Relaxed surfaces of Sc3Rh4Al (R-3m)

Miller indices refer to the conventional cell with roughly a = 4.5 Å, c = 22.0 Å. A slab's termination, or an adsorbate's site, needn't be the most stable one. Unless it was free, the lattice is the bulk crystal's, which may come from another functional.

A (01-18) slab (4 Al, 16 Rh and 12 Sc atoms), relaxed in RPBE:
32
Lattice="4.5215 0 0 0 12.7907 0 0 0 21.8137" pbc="T T F"
Sc 0 3.051 7.349
Sc 0 6.411 7.412
Sc 0 9.71 7.487
Rh 2.261 1.431 7.63
Rh 2.261 4.797 7.595
Al 0 12.76 7.62
Rh 2.261 8.083 7.702
Rh 2.261 11.27 7.72
Rh 0 1.598 9.733
Sc 2.261 3.211 9.691
Rh 0 4.861 9.736
Sc 2.261 6.476 9.796
Rh 0 8.034 9.755
Al 2.261 9.617 9.794
Rh 0 11.12 9.787
Sc 2.261 12.744 9.797
Sc 0 3.251 12.016
Rh 2.261 4.876 12.027
Al 0 6.378 12.019
Sc 0 9.52 12.018
Rh 2.261 1.607 12.08
Rh 2.261 7.962 12.058
Rh 2.261 11.135 12.078
Sc 0 12.785 12.123
Rh 0 4.725 14.093
Rh 0 7.913 14.111
Rh 0 1.774 14.184
Al 2.261 3.235 14.194
Rh 0 11.198 14.218
Sc 2.261 6.285 14.327
Sc 2.261 9.584 14.402
Sc 2.261 0.154 14.465

A (01-18) slab with O added as an adsorbate (8 Al, 1 O, 32 Rh and 24 Sc atoms), relaxed in RPBE with the first 32 atoms held:
65
Lattice="9.043 0 0 0 12.7907 0 0 0 21.8137" pbc="T T F"
Sc 0 3.051 6.099
Sc 4.521 3.051 6.099
Sc 0 6.411 6.162
Sc 4.521 6.411 6.162
Sc 0 9.71 6.237
Sc 4.521 9.71 6.237
Rh 2.261 4.797 6.345
Rh 6.782 4.797 6.345
Rh 2.261 1.431 6.38
Rh 6.782 1.431 6.38
Al 0 12.76 6.37
Al 4.521 12.76 6.37
Rh 2.261 8.083 6.452
Rh 6.782 8.083 6.452
Rh 2.261 11.27 6.47
Rh 6.782 11.27 6.47
Sc 2.261 3.211 8.441
Sc 6.782 3.211 8.441
Rh 0 1.598 8.483
Rh 4.521 1.598 8.483
Rh 0 4.861 8.486
Rh 4.521 4.861 8.486
Sc 2.261 6.476 8.546
Sc 6.782 6.476 8.546
Rh 0 8.034 8.505
Rh 4.521 8.034 8.505
Al 2.261 9.617 8.544
Al 6.782 9.617 8.544
Rh 0 11.12 8.537
Rh 4.521 11.12 8.537
Sc 2.261 12.744 8.547
Sc 6.782 12.744 8.547
Rh 2.255 1.612 10.835
Rh 6.777 1.615 10.815
Sc -0.001 3.249 10.762
Sc 4.517 3.246 10.764
Rh 2.259 4.875 10.782
Rh 6.779 4.873 10.774
Al 4.519 6.373 10.767
Al 9.041 6.372 10.758
Rh 6.778 7.95 10.797
Rh 2.26 7.956 10.812
Sc 0.007 9.523 10.78
Sc 4.507 9.519 10.77
Rh 2.26 11.128 10.814
Rh 6.791 11.128 10.814
Sc 0.009 0 10.879
Sc 4.499 0.004 10.877
Rh 4.514 4.724 12.847
Rh 9.037 4.737 12.843
Rh 9.02 7.892 12.84
Rh 4.529 1.787 12.936
Rh 9.021 1.802 12.921
Al 2.255 3.215 12.947
Al 6.775 3.232 12.939
Rh 4.529 7.903 12.859
Rh 4.631 11.175 12.922
Rh 8.844 11.202 12.971
Sc 2.257 6.299 13.075
Sc 6.77 6.271 13.08
Sc 6.773 0.152 13.207
Sc 6.769 9.571 13.171
Sc 2.25 9.69 13.325
Sc 2.23 0.082 13.368
O 1.57 11.263 14.286

A (01-18) slab with O added as an adsorbate (8 Al, 1 O, 32 Rh and 24 Sc atoms), relaxed in RPBE with the first 32 atoms held:
65
Lattice="9.043 0 0 0 12.7907 0 0 0 21.8137" pbc="T T F"
Sc 0 3.051 6.099
Sc 4.521 3.051 6.099
Sc 0 6.411 6.162
Sc 4.521 6.411 6.162
Sc 0 9.71 6.237
Sc 4.521 9.71 6.237
Rh 2.261 4.797 6.345
Rh 6.782 4.797 6.345
Rh 2.261 1.431 6.38
Rh 6.782 1.431 6.38
Al 0 12.76 6.37
Al 4.521 12.76 6.37
Rh 2.261 8.083 6.452
Rh 6.782 8.083 6.452
Rh 2.261 11.27 6.47
Rh 6.782 11.27 6.47
Sc 2.261 3.211 8.441
Sc 6.782 3.211 8.441
Rh 0 1.598 8.483
Rh 4.521 1.598 8.483
Rh 0 4.861 8.486
Rh 4.521 4.861 8.486
Sc 2.261 6.476 8.546
Sc 6.782 6.476 8.546
Rh 0 8.034 8.505
Rh 4.521 8.034 8.505
Al 2.261 9.617 8.544
Al 6.782 9.617 8.544
Rh 0 11.12 8.537
Rh 4.521 11.12 8.537
Sc 2.261 12.744 8.547
Sc 6.782 12.744 8.547
Rh 2.261 1.618 10.829
Rh 6.782 1.613 10.815
Sc 0.001 3.248 10.762
Sc 4.52 3.248 10.762
Rh 2.261 4.875 10.781
Rh 6.782 4.874 10.773
Al 4.523 6.372 10.761
Al 9.042 6.372 10.761
Rh 2.261 7.95 10.807
Rh 6.782 7.952 10.796
Sc 0.011 9.52 10.772
Sc 4.511 9.52 10.772
Rh 2.261 11.128 10.821
Rh 6.782 11.13 10.82
Sc 0.018 0.002 10.878
Sc 4.503 0.002 10.878
Rh 4.522 4.729 12.843
Rh 9.042 4.729 12.843
Rh 4.537 7.898 12.847
Rh 9.028 7.898 12.847
Rh 4.539 1.792 12.928
Rh 9.026 1.792 12.928
Al 2.261 3.22 12.948
Al 6.782 3.236 12.938
Rh 4.685 11.185 12.954
Rh 8.88 11.185 12.954
Sc 2.261 6.29 13.077
Sc 6.782 6.268 13.082
Sc 6.782 0.158 13.209
Sc 6.782 9.57 13.172
Sc 2.261 9.665 13.31
Sc 2.261 0.112 13.368
O 2.261 11.264 14.398

A (11-20) slab (4 Al, 16 Rh and 12 Sc atoms), relaxed in RPBE:
32
Lattice="7.8348 0 0 -2.6093 7.3839 0 0 0 21.6822" pbc="T T F"
Sc 0 0 7.362
Sc 5.092 1.876 7.373
Sc 0.134 5.508 7.373
Al 2.613 3.692 7.541
Rh 2.591 0.962 7.603
Rh 0.087 2.758 7.574
Rh 5.138 4.626 7.574
Rh 2.635 6.422 7.603
Rh 6.46 0.917 9.637
Rh -1.235 6.467 9.637
Al 3.917 0 9.664
Sc 1.351 1.872 9.723
Rh 3.902 2.748 9.737
Sc -1.305 3.692 9.69
Rh 1.323 4.636 9.737
Sc 3.875 5.512 9.723
Rh 2.628 0.944 11.946
Rh 2.598 6.44 11.946
Sc 0 0 11.992
Sc 5.18 1.82 11.959
Rh 0.07 2.775 12.045
Al 2.613 3.692 12.018
Rh 5.156 4.609 12.045
Sc 0.046 5.564 11.959
Al 3.917 0 14.141
Rh 6.443 0.934 14.108
Rh 3.939 2.73 14.08
Rh 1.286 4.654 14.08
Rh -1.217 6.45 14.108
Sc 1.438 1.816 14.31
Sc -1.305 3.692 14.32
Sc 3.787 5.568 14.31

A (11-20) slab with O added as an adsorbate (4 Al, 1 O, 16 Rh and 12 Sc atoms), relaxed in RPBE with the first 16 atoms held:
33
Lattice="-2.6093 7.3839 0 -7.8348 0 0 0 0 21.6822" pbc="T T F"
Sc 0 0 6.112
Sc -2.743 1.876 6.123
Sc -7.701 5.508 6.123
Rh -7.748 2.758 6.324
Al -5.222 3.692 6.291
Rh -2.697 4.626 6.324
Rh -5.244 0.962 6.353
Rh -5.2 6.422 6.353
Al -3.917 0 8.414
Rh -1.374 0.917 8.387
Sc -1.305 3.692 8.44
Rh -9.07 6.467 8.387
Sc -6.484 1.872 8.473
Rh -3.933 2.748 8.487
Rh -6.512 4.636 8.487
Sc -3.96 5.512 8.473
Sc -7.819 0.02 10.747
Rh -5.206 0.958 10.679
Sc -2.642 1.844 10.703
Sc -7.803 5.554 10.714
Rh -5.25 6.441 10.681
Rh -7.754 2.785 10.782
Al -5.217 3.704 10.762
Rh -2.661 4.616 10.785
Al -3.931 0.022 12.835
Rh -1.448 0.863 12.817
Rh -3.9 2.722 12.793
Rh -6.412 4.78 12.814
Rh -9.049 6.474 12.835
Sc -3.988 5.577 13.056
Sc -6.453 1.884 13.218
Sc -9.052 3.648 13.233
O -7.37 3.334 14.186
